Relaxed structures: R-3m KErS2(0001) on Pna21 MgGeN2(100)

8 cells of KErS2(0001) on 3 of MgGeN2(100), with [1-100] along [010]; the film is strained by −2.7% and −4.3% in the plane and +2.6% along its normal. The learned potential PET-MAD placed the film on the substrate, for up to three pairs of terminations. DFT then relaxed up to 6 Å on each side of the interface, with the rest of the substrate held and the rest of the film rigid, and the same atoms of each slab alone.

The interface (24 Er, 42 Ge, 24 K, 42 Mg, 84 N and 48 S atoms), relaxed in r2SCAN+rVV10:
264
Lattice="0 6.5931 0 -15.4853 0 0 0 0 56" pbc="T T F"
N -14.993 5.69 7.046
N -9.832 5.69 7.046
N -4.67 5.69 7.046
Mg -13.004 5.778 7.141
Mg -7.842 5.778 7.141
Mg -2.68 5.778 7.141
N -14.796 2.592 7.34
N -9.634 2.592 7.34
N -4.472 2.592 7.34
Ge -13.063 2.523 7.568
Ge -7.901 2.523 7.568
Ge -2.739 2.523 7.568
N -12.194 4.041 7.902
N -7.032 4.041 7.902
N -1.87 4.041 7.902
Ge -15.469 4.23 7.929
Ge -10.307 4.23 7.929
Ge -5.145 4.23 7.929
Mg -10.327 0.777 7.985
Mg -5.166 0.777 7.985
Mg -0.004 0.777 7.985
N -12.405 0.938 8.133
N -7.243 0.938 8.133
N -2.082 0.938 8.133
N -15.011 4.229 9.798
N -9.85 4.229 9.798
N -4.688 4.229 9.798
Mg -12.905 4.145 9.927
Mg -7.743 4.145 9.927
Mg -2.581 4.145 9.927
N -14.8 0.701 10.008
N -9.638 0.701 10.008
N -4.476 0.701 10.008
Ge -12.958 0.809 9.973
Ge -7.796 0.809 9.973
Ge -2.635 0.809 9.973
Ge -10.341 5.75 10.739
Ge -5.18 5.75 10.739
Ge -0.018 5.75 10.739
N -12.203 5.895 10.682
N -7.042 5.895 10.682
N -1.88 5.895 10.682
Mg -10.324 2.481 10.793
Mg -5.163 2.481 10.793
Mg -0.001 2.481 10.793
N -12.422 2.346 10.879
N -7.26 2.346 10.879
N -2.099 2.346 10.879
N -14.997 5.648 12.535
N -9.835 5.648 12.535
N -4.673 5.648 12.535
Mg -12.905 5.781 12.618
Mg -7.743 5.781 12.618
Mg -2.581 5.781 12.618
Ge -12.945 2.467 12.68
Ge -7.783 2.467 12.68
Ge -2.621 2.467 12.68
N -14.804 2.59 12.755
N -9.642 2.59 12.755
N -4.48 2.59 12.755
N -12.223 4.004 13.415
N -7.061 4.004 13.415
N -1.899 4.004 13.415
Ge -10.364 4.126 13.49
Ge -5.202 4.126 13.49
Ge -0.04 4.126 13.49
Mg -10.324 0.812 13.552
Mg -5.162 0.812 13.552
Mg 0 0.812 13.552
N -12.416 0.945 13.635
N -7.254 0.945 13.635
N -2.093 0.945 13.635
N -14.997 4.242 15.28
N -9.835 4.242 15.28
N -4.673 4.242 15.28
Ge -12.945 0.83 15.425
Ge -7.783 0.83 15.425
Ge -2.621 0.83 15.425
Mg -12.905 4.109 15.364
Mg -7.743 4.109 15.364
Mg -2.581 4.109 15.364
N -14.804 0.707 15.501
N -9.642 0.707 15.501
N -4.48 0.707 15.501
Ge -10.364 5.763 16.235
Ge -5.202 5.763 16.235
Ge -0.04 5.763 16.235
N -12.223 5.886 16.16
N -7.061 5.886 16.16
N -1.899 5.886 16.16
Mg -10.324 2.484 16.297
Mg -5.162 2.484 16.297
Mg 0 2.484 16.297
N -12.416 2.351 16.38
N -7.254 2.351 16.38
N -2.093 2.351 16.38
N -14.997 5.648 18.026
N -9.835 5.648 18.026
N -4.673 5.648 18.026
Mg -12.905 5.781 18.109
Mg -7.743 5.781 18.109
Mg -2.581 5.781 18.109
Ge -12.945 2.467 18.171
Ge -7.783 2.467 18.171
Ge -2.621 2.467 18.171
N -14.804 2.59 18.246
N -9.642 2.59 18.246
N -4.48 2.59 18.246
N -12.223 4.004 18.906
N -7.061 4.004 18.906
N -1.899 4.004 18.906
Mg -10.324 0.812 19.043
Mg -5.162 0.812 19.043
Mg 0 0.812 19.043
Ge -10.364 4.126 18.981
Ge -5.202 4.126 18.981
Ge -0.04 4.126 18.981
N -12.416 0.945 19.126
N -7.254 0.945 19.126
N -2.093 0.945 19.126
N -15 4.248 20.776
N -9.839 4.249 20.776
N -4.678 4.248 20.779
Ge -12.916 0.837 20.919
Ge -7.78 0.845 20.932
Ge -2.601 0.843 20.923
Mg -12.892 4.119 20.867
Mg -7.751 4.12 20.882
Mg -2.581 4.123 20.87
N -14.785 0.703 20.974
N -9.637 0.71 20.99
N -4.463 0.705 20.983
N -12.224 5.891 21.65
Mg -5.175 2.453 21.738
Mg 0 2.451 21.729
Ge -10.374 5.773 21.719
Ge -5.221 5.787 21.683
Ge -0.048 5.789 21.68
N -7.062 5.899 21.682
N -1.895 5.897 21.66
N -12.42 2.367 21.831
N -2.1 2.372 21.849
Mg -10.314 2.485 21.804
N -7.268 2.366 21.874
N -14.965 5.647 23.496
N -4.611 5.635 23.494
N -9.833 5.653 23.52
Ge -12.873 2.383 23.672
Ge -7.742 2.354 23.743
Ge -2.529 2.364 23.71
N -14.773 2.549 23.744
Mg -12.885 5.792 23.672
Mg -7.776 5.829 23.748
Mg -2.538 5.828 23.706
N -9.622 2.526 23.81
N -4.424 2.536 23.778
Ge -5.299 4.07 24.083
Ge -0.132 4.075 24.09
N -12.212 3.987 24.282
N -7.033 3.999 24.344
N -1.873 4.001 24.342
Ge -10.418 4.103 24.402
Mg -15.482 0.779 24.529
Mg -10.49 0.767 24.499
Mg -5.234 0.76 24.455
N -12.491 0.918 24.62
N -2.014 0.932 24.633
N -7.196 0.931 24.673
K -12.954 2.639 26.986
K -8.952 2.625 27.089
K -1.66 2.623 27.054
K -5.467 2.637 27.19
S -15.022 1.541 28.975
S -11.082 1.533 29.03
S -13.065 4.849 29.029
S -1.482 4.854 29.047
S -3.448 1.528 29.102
S -9.175 4.851 29.077
S -5.343 4.863 29.098
S -7.255 1.519 29.178
Er -13.073 0.45 30.502
Er -1.452 0.448 30.539
Er -15.008 3.768 30.513
Er -11.142 3.764 30.54
Er -9.215 0.437 30.604
Er -5.327 0.436 30.645
Er -7.27 3.768 30.627
Er -3.39 3.768 30.584
S -13.083 2.652 32.069
S -9.226 2.665 32.128
S -1.44 2.658 32.091
S -14.999 5.968 32.074
S -11.168 5.96 32.102
S -3.366 5.963 32.135
S -5.32 2.672 32.15
S -7.279 5.961 32.166
K -15.011 1.582 34.302
K -11.139 1.582 34.302
K -7.268 1.582 34.302
K -3.397 1.582 34.302
K -13.075 4.878 34.302
K -9.204 4.878 34.302
K -5.332 4.878 34.302
K -1.461 4.878 34.302
S -13.075 0.476 36.504
S -9.203 0.476 36.504
S -5.332 0.476 36.504
S -1.461 0.476 36.504
S -15.01 3.772 36.504
S -11.139 3.772 36.504
S -7.268 3.772 36.504
S -3.396 3.772 36.504
Er -13.075 2.68 38.032
Er -9.204 2.68 38.032
Er -5.332 2.68 38.032
Er -1.461 2.68 38.032
Er -15.011 5.977 38.032
Er -11.139 5.977 38.032
Er -7.268 5.977 38.032
Er -3.397 5.977 38.032
S -15.01 1.588 39.56
S -11.139 1.588 39.56
S -7.268 1.588 39.56
S -3.396 1.588 39.56
S -13.075 4.885 39.56
S -9.203 4.885 39.56
S -5.332 4.885 39.56
S -1.461 4.885 39.56
K -13.075 0.483 41.76
K -9.204 0.483 41.76
K -5.332 0.483 41.76
K -1.461 0.483 41.76
K -15.011 3.779 41.76
K -11.139 3.779 41.76
K -7.268 3.779 41.76
K -3.397 3.779 41.76
S -13.076 2.697 43.93
S -9.204 2.697 43.93
S -5.333 2.697 43.93
S -1.462 2.697 43.93
S -15.012 5.98 43.921
S -11.14 5.98 43.921
S -7.269 5.98 43.921
S -3.398 5.98 43.921
Er -15.014 1.59 45.487
Er -11.143 1.59 45.487
Er -7.271 1.59 45.487
Er -3.4 1.59 45.487
Er -13.078 4.915 45.492
Er -9.207 4.915 45.492
Er -5.335 4.915 45.492
Er -1.464 4.915 45.492
S -13.075 0.499 47.039
S -9.204 0.499 47.039
S -5.332 0.499 47.039
S -1.461 0.499 47.039
S -15.012 3.823 47.05
S -11.14 3.823 47.05
S -7.269 3.823 47.05
S -3.398 3.823 47.05
K -13.075 2.709 48.952
K -9.204 2.709 48.952
K -5.332 2.709 48.952
K -1.461 2.709 48.952

The strained slab of R-3m KErS2(0001) alone (24 Er, 24 K and 48 S atoms), relaxed in r2SCAN+rVV10:
96
Lattice="0 6.5931 0 -15.4853 0 0 0 0 35.84" pbc="T T F"
K -13.087 2.61 7.08
K -9.216 2.61 7.08
K -5.345 2.61 7.08
K -1.473 2.61 7.08
S -15.023 1.505 8.948
S -11.152 1.505 8.948
S -7.28 1.505 8.948
S -3.409 1.505 8.948
S -13.087 4.837 8.945
S -9.216 4.837 8.945
S -5.345 4.837 8.945
S -1.473 4.837 8.945
Er -13.087 0.417 10.479
Er -9.216 0.417 10.479
Er -5.345 0.417 10.479
Er -1.473 0.417 10.479
Er -15.023 3.748 10.469
Er -11.152 3.748 10.469
Er -7.28 3.748 10.469
Er -3.409 3.748 10.469
S -13.087 2.638 11.992
S -9.216 2.638 11.992
S -5.345 2.638 11.992
S -1.473 2.638 11.992
S -15.023 5.943 12.004
S -11.152 5.943 12.004
S -7.28 5.943 12.004
S -3.409 5.943 12.004
K -15.023 1.558 14.192
K -11.152 1.558 14.192
K -7.281 1.558 14.192
K -3.409 1.558 14.192
K -13.088 4.854 14.192
K -9.216 4.854 14.192
K -5.345 4.854 14.192
K -1.474 4.854 14.192
S -13.087 0.452 16.393
S -9.216 0.452 16.393
S -5.345 0.452 16.393
S -1.473 0.452 16.393
S -15.023 3.748 16.393
S -11.152 3.748 16.393
S -7.28 3.748 16.393
S -3.409 3.748 16.393
Er -13.087 2.657 17.921
Er -9.216 2.657 17.921
Er -5.345 2.657 17.921
Er -1.473 2.657 17.921
Er -15.023 5.953 17.921
Er -11.152 5.953 17.921
Er -7.28 5.953 17.921
Er -3.409 5.953 17.921
S -15.023 1.565 19.45
S -11.152 1.565 19.45
S -7.28 1.565 19.45
S -3.409 1.565 19.45
S -13.087 4.861 19.45
S -9.216 4.861 19.45
S -5.345 4.861 19.45
S -1.473 4.861 19.45
K -13.088 0.459 21.65
K -9.216 0.459 21.65
K -5.345 0.459 21.65
K -1.474 0.459 21.65
K -15.023 3.756 21.65
K -11.152 3.756 21.65
K -7.281 3.756 21.65
K -3.409 3.756 21.65
S -13.088 2.674 23.82
S -9.217 2.674 23.82
S -5.346 2.674 23.82
S -1.474 2.674 23.82
S -15.024 5.956 23.81
S -11.153 5.956 23.81
S -7.282 5.956 23.81
S -3.41 5.956 23.81
Er -15.027 1.567 25.377
Er -11.155 1.567 25.377
Er -7.284 1.567 25.377
Er -3.413 1.567 25.377
Er -13.09 4.892 25.381
Er -9.219 4.892 25.381
Er -5.348 4.892 25.381
Er -1.477 4.892 25.381
S -13.088 0.475 26.929
S -9.216 0.475 26.929
S -5.345 0.475 26.929
S -1.474 0.475 26.929
S -15.024 3.8 26.939
S -11.153 3.8 26.939
S -7.282 3.8 26.939
S -3.41 3.8 26.939
K -13.088 2.686 28.842
K -9.216 2.686 28.842
K -5.345 2.686 28.842
K -1.474 2.686 28.842
